Relaxed surfaces of V6InSn (Pmma)

Miller indices refer to the conventional cell with roughly a = 4.5 Å, b = 6.1 Å, c = 9.3 Å. A slab's termination, or an adsorbate's site, needn't be the most stable one. Unless it was free, the lattice is the bulk crystal's, which may come from another functional.

A (011) slab (6 In, 6 Sn and 36 V atoms, net moment 0.4 μB), relaxed in r2SCAN:
48
Lattice="4.4553 0 0 0 11.0834 0 0 0 28.3216" pbc="T T F"
Sn 1.114 0.449 7.119
In 1.114 5.983 7.14
V 1.114 8.779 7.518
V 1.114 3.184 7.553
V 3.341 1.661 8.387
V 3.341 4.221 8.432
V 3.341 7.282 8.359
V 3.341 9.835 8.407
V 1.114 2.248 9.737
V 1.114 4.816 9.713
V 1.114 7.819 9.724
V 1.114 10.386 9.703
V 3.341 3.278 10.815
Sn 3.341 6.1 10.844
V 3.341 8.812 10.777
In 3.341 0.537 10.887
Sn 1.114 3.863 12.372
In 1.114 9.413 12.352
V 1.114 1.146 12.473
V 1.114 6.673 12.46
V 3.341 2.119 13.496
V 3.341 5.103 13.501
V 3.341 7.654 13.5
V 3.341 10.637 13.515
V 1.114 0.11 14.825
V 1.114 2.675 14.806
V 1.114 5.658 14.822
V 1.114 8.209 14.821
V 3.341 1.082 15.849
V 3.341 6.639 15.861
In 3.341 3.899 15.969
Sn 3.341 9.449 15.95
In 1.114 1.692 17.435
V 1.114 4.5 17.544
Sn 1.114 7.212 17.477
V 1.114 10.034 17.506
V 3.341 2.926 18.618
V 3.341 5.493 18.597
V 3.341 8.496 18.609
V 3.341 11.064 18.585
V 1.114 0.567 19.934
V 1.114 3.477 19.914
V 1.114 9.091 19.89
V 1.114 6.03 19.963
V 3.341 4.533 20.804
V 3.341 10.128 20.769
Sn 3.341 1.78 21.202
In 3.341 7.329 21.181

A (001) slab (4 In, 4 Sn and 24 V atoms, net moment 0.9 μB), relaxed in r2SCAN with the first 16 atoms held:
32
Lattice="4.4553 0 0 0 6.0734 0 0 0 31.1834" pbc="T T F"
In 3.341 0 11.932
V 3.341 3.037 12.074
V 1.114 1.643 12.346
V 1.114 4.43 12.346
V 3.341 1.643 14.218
V 3.341 4.43 14.218
V 1.114 3.037 14.491
In 1.114 0 14.632
Sn 3.341 3.037 16.551
V 3.341 0 16.721
V 1.114 1.404 16.989
V 1.114 4.67 16.989
V 3.341 1.404 18.846
V 3.341 4.67 18.846
V 1.114 0 19.115
Sn 1.114 3.037 19.284
Sn 3.341 3.045 7.033
V 3.341 6.004 7.587
V 1.114 1.409 7.762
V 1.114 4.643 7.753
V 3.341 1.425 9.579
V 3.341 4.647 9.58
V 1.114 6.067 9.848
Sn 1.114 3.039 10.014
In 3.341 0 21.195
V 3.341 3.037 21.344
V 1.114 1.63 21.638
V 1.114 4.444 21.637
V 3.341 1.652 23.452
V 3.341 4.422 23.452
V 1.114 3.037 23.576
In 1.114 0 24.155

A (010) slab (4 In, 4 Sn and 24 V atoms), relaxed in r2SCAN with the first 12 atoms held:
32
Lattice="4.4553 0 0 0 9.2713 0 0 0 26.4673" pbc="T T F"
V 3.341 1.197 11.71
In 1.114 3.286 11.71
In 3.341 5.986 11.71
V 1.114 8.074 11.71
V 1.114 0.929 13.114
V 3.341 8.343 13.114
V 3.341 3.7 13.353
V 1.114 5.571 13.353
Sn 3.341 1.366 14.747
V 1.114 3.427 14.747
V 3.341 5.844 14.747
Sn 1.114 7.905 14.747
V 3.341 3.794 7.415
V 1.114 5.477 7.415
Sn 3.341 1.298 8.501
Sn 1.114 7.974 8.501
V 1.114 3.408 8.703
V 3.341 5.863 8.703
V 3.341 3.631 10.106
V 1.114 5.641 10.106
V 1.114 0.949 10.275
V 3.341 8.322 10.275
V 3.341 3.686 16.142
V 1.114 5.583 16.141
V 1.114 1.039 16.385
V 3.341 8.234 16.386
V 3.341 1.192 17.794
V 1.114 8.078 17.793
In 1.114 3.457 17.981
In 3.341 5.813 17.98
V 1.114 0.858 19.057
V 3.341 8.41 19.056

A (021) slab (8 In, 8 Sn and 48 V atoms, net moment 0.4 μB), relaxed in r2SCAN with the first 30 atoms held:
64
Lattice="4.4553 0 0 0 19.5119 0 0 0 27.8991" pbc="T T F"
V 3.341 4.918 11.416
V 1.114 19.265 11.379
V 1.114 9.587 11.616
V 3.341 17.487 11.962
V 1.114 2.643 12.161
V 3.341 7.808 12.199
Sn 1.114 12.238 12.214
In 3.341 0.658 12.812
V 1.114 5.1 12.834
V 3.341 10.28 12.856
V 1.114 14.928 13.052
V 3.341 3.335 13.412
V 1.114 7.983 13.608
V 3.341 13.162 13.63
In 1.114 17.604 13.652
Sn 3.341 6.025 14.249
V 1.114 10.454 14.265
V 3.341 15.62 14.302
V 1.114 0.776 14.502
V 3.341 8.676 14.847
V 1.114 13.344 15.047
Sn 1.114 3.428 15.1
V 3.341 18.51 15.085
V 3.341 1.469 15.741
In 3.341 11.36 15.697
V 1.114 15.802 15.72
V 1.114 6.117 15.937
V 3.341 14.036 16.298
V 3.341 4.352 16.516
V 1.114 18.684 16.494
V 1.114 12.94 7.438
In 1.114 15.734 7.738
V 3.341 11.325 7.963
V 3.341 13.664 8.583
V 1.114 18.311 8.843
Sn 1.114 1.565 9.185
V 1.114 11.404 9.257
V 3.341 16.616 9.277
In 3.341 9.205 9.788
V 1.114 13.944 9.925
V 3.341 19.105 9.97
V 1.114 4.116 10.291
In 1.114 6.944 10.584
V 3.341 12.001 10.564
V 3.341 2.435 10.705
V 1.114 16.788 10.708
Sn 3.341 14.811 11.35
In 1.114 8.806 16.521
V 1.114 1.643 17.206
V 3.341 6.853 17.204
V 1.114 11.534 17.331
Sn 3.341 16.739 17.283
V 3.341 19.473 17.619
V 1.114 4.58 17.934
V 3.341 9.65 17.962
Sn 1.114 14.252 18.111
V 1.114 7.069 18.643
V 3.341 12.194 18.593
In 3.341 2.562 18.725
V 3.341 5.369 19.049
V 1.114 9.872 19.352
V 1.114 12.243 19.944
Sn 3.341 7.891 20.199
V 3.341 10.637 20.449
